Relaxed structures: Fm-3m CsF(100) on R-3m CuRhO2(01-12)

2 cells of CsF(100) on 2 of CuRhO2(01-12), with [010] along [01-1-1]; the film is strained by +3.2% and +0.2% in the plane and −0.5% along its normal. The learned potential PET-MAD placed the film on the substrate, for up to three pairs of terminations. DFT then relaxed up to 6 Å on each side of the interface, with the rest of the substrate held and the rest of the film rigid, and the same atoms of each slab alone.

The interface (14 Cs, 18 Cu, 14 F, 36 O and 18 Rh atoms), relaxed in r2SCAN+rVV10:
100
Lattice="0 5.9614 0 -6.1438 0 0 0 0 56" pbc="T T F"
O -3.076 1.341 7.258
O -0.004 1.341 7.258
Rh -4.612 2.519 7.731
Rh -1.54 2.519 7.731
Cu -3.076 5.627 7.919
Cu -0.004 5.627 7.919
O -3.076 3.828 8.251
O -0.004 3.828 8.251
O -4.607 2.162 9.693
O -1.535 2.162 9.693
Cu -4.605 0.379 10.155
Cu -1.533 0.379 10.155
Rh -3.073 3.388 10.247
Rh -0.001 3.388 10.247
O -4.609 4.618 10.793
O -1.537 4.618 10.793
O -3.072 2.958 12.255
O 0 2.958 12.255
Cu -3.072 1.212 12.799
Cu 0 1.212 12.799
Rh -4.608 4.193 12.799
Rh -1.536 4.193 12.799
O -3.072 5.429 13.343
O 0 5.429 13.343
O -4.608 3.749 14.795
O -1.536 3.749 14.795
Cu -4.608 2.004 15.339
Cu -1.536 2.004 15.339
Rh -3.072 4.985 15.339
Rh 0 4.985 15.339
O -4.608 0.259 15.883
O -1.536 0.259 15.883
O -3.072 4.541 17.335
O 0 4.541 17.335
Cu -3.072 2.796 17.879
Cu 0 2.796 17.879
Rh -4.608 5.776 17.879
Rh -1.536 5.776 17.879
O -3.072 1.05 18.423
O 0 1.05 18.423
O -4.608 5.332 19.875
O -1.536 5.332 19.875
Rh -3.072 0.606 20.419
Rh 0 0.606 20.419
Cu -4.608 3.587 20.419
Cu -1.536 3.587 20.419
O -4.608 1.841 20.963
O -1.536 1.841 20.963
O -3.072 0.163 22.415
O 0 0.163 22.415
Rh -4.608 1.398 22.959
Rh -1.536 1.398 22.959
Cu -3.072 4.378 22.959
Cu 0 4.378 22.959
O -3.072 2.633 23.503
O 0 2.633 23.503
O -4.608 0.961 24.959
O -1.536 0.962 24.953
Rh -6.137 2.192 25.508
Rh -3.078 2.193 25.508
Cu -4.608 5.189 25.575
Cu -1.536 5.199 25.586
O -1.536 3.414 26.045
O -4.608 3.421 26.091
O -3.071 1.722 27.486
O 0 1.722 27.486
Cu -3.03 5.879 27.752
Cu -0.041 5.879 27.753
Rh -1.535 3.018 27.995
Rh -4.607 2.99 28.066
O -3.067 4.22 28.464
O -0.004 4.22 28.464
F -4.606 2.461 30.097
Cs -4.602 5.506 30.796
Cs -1.53 2.614 30.885
F -1.544 5.705 31.198
Cs -4.592 2.517 33.838
F -1.521 2.564 33.794
F -4.597 5.49 33.876
Cs -1.523 5.534 33.921
F -4.585 2.542 36.821
Cs -1.514 2.542 36.821
Cs -4.585 5.523 36.821
F -1.514 5.523 36.821
Cs -4.585 2.542 39.782
F -1.514 2.542 39.782
F -4.585 5.523 39.782
Cs -1.514 5.523 39.782
F -4.585 2.542 42.743
Cs -1.514 2.542 42.743
Cs -4.585 5.523 42.743
F -1.514 5.523 42.743
Cs -4.576 2.551 45.711
Cs -1.504 5.532 45.711
F -1.524 2.546 45.766
F -4.596 5.527 45.766
F -4.59 2.541 48.596
F -1.519 5.522 48.596
Cs -1.514 2.543 48.695
Cs -4.586 5.523 48.695

The strained slab of Fm-3m CsF(100) alone (14 Cs and 14 F atoms), relaxed in r2SCAN+rVV10:
28
Lattice="0 5.9614 0 -6.1438 0 0 0 0 32" pbc="T T F"
Cs -1.508 2.565 7.078
Cs -4.58 5.537 7.075
F -4.59 2.557 7.17
F -1.52 5.54 7.168
F -1.522 2.56 10.017
F -4.597 5.52 10.007
Cs -4.579 2.537 10.069
Cs -1.513 5.537 10.073
F -4.569 2.545 13.051
Cs -1.497 2.545 13.051
Cs -4.569 5.526 13.051
F -1.497 5.526 13.051
Cs -4.569 2.545 16.012
F -1.497 2.545 16.012
F -4.569 5.526 16.012
Cs -1.497 5.526 16.012
F -4.569 2.545 18.973
Cs -1.497 2.545 18.973
Cs -4.569 5.526 18.973
F -1.497 5.526 18.973
Cs -4.559 2.554 21.941
Cs -1.488 5.534 21.941
F -1.508 2.549 21.996
F -4.58 5.53 21.996
F -4.574 2.544 24.826
F -1.502 5.524 24.826
Cs -1.498 2.546 24.925
Cs -4.57 5.526 24.925
